Computed properties of K4Ca4As3P (I4mm)

This crystal was derived from KCaAs (P4/nmm; itself a constructed crystal) by replacing 25% of the As by P in an ordered pattern.

How was it computed?
VASP relaxed the cell in HSE06, with PBE PAW potentials (P, K_sv, Ca_sv, As), a 450 eV cutoff, Gaussian smearing of 0.02 eV, 25% exact exchange screened at 0.2 1/Å, and energies, forces and stresses corrected to twice the k-points along each axis by r2SCAN's change. A copy was also relaxed with r2SCAN (VASP) and the machine-learned potential MACE-MPA-0.

Computing times, on virtual CPUs of a shared Intel Xeon server
Method | k-points | One run
HSE06 (VASP) | 2×2×2 | 5.6 min on 4 CPUs
r2SCAN (VASP) | 4×4×4 | 3.2 min on 2 CPUs
MS0 (VASP) | 4×4×4 | 6.5 min on 2 CPUs
r2SCANh (VASP) | 2×2×2 | 2.5 min on 4 CPUs
MACE-MPA-0 | n/a | under 1 s on 1 CPU
One run is the wall time to compute the 12-atom cell from scratch, at fixed geometry with those k-points, plus any analysis of its bands, orbitals and charges, which differs between methods. Semilocal runs correct the energies, forces and stresses of HSE06 (VASP) for a coarse k-mesh, and a single run's time leaves them out.

The formation energy's elemental references include orthorhombic P. The HSE06 k-mesh is coarse, which can put its gap about 0.05 eV off.

Where are the atoms?
data_K4Ca4As3P
_symmetry_space_group_name_H-M 'I4mm'
_symmetry_Int_Tables_number 107
_cell_length_a 7.202
_cell_length_b 7.202
_cell_length_c 15.307
_cell_angle_alpha 90
_cell_angle_beta 90
_cell_angle_gamma 90
loop_
_atom_site_label
_atom_site_fract_x
_atom_site_fract_y
_atom_site_fract_z
K1 0 0 0.9421
K2 0 0 0.4362
K3 0 0.5 0.0615
Ca1 0.2486 0.2486 0.2489
P1 0 0 0.1588
As1 0 0 0.6514
As2 0 0.5 0.3465

What is known of its stability?
At 0 K, MACE-MPA-0 finds no imaginary vibration in a supercell of 48 atoms.

What does the calculation predict?
Band gap (eV): HSE06 gives 2.12, r2SCAN gives 1.97
Formation energy (eV/atom): HSE06 gives −0.925, r2SCAN gives −1.019, MACE-MPA-0 gives −0.844
Volume per atom (Å³): HSE06 gives 33.08, r2SCAN gives 32.92, MACE-MPA-0 gives 32.49
Bulk modulus (GPa): MACE-MPA-0 gives 24

In HSE06 the gap is indirect; the conduction edge is mainly As s and K s. Local-orbital LDA in the program SIESTA disagrees on the band gap, giving 1.28 eV.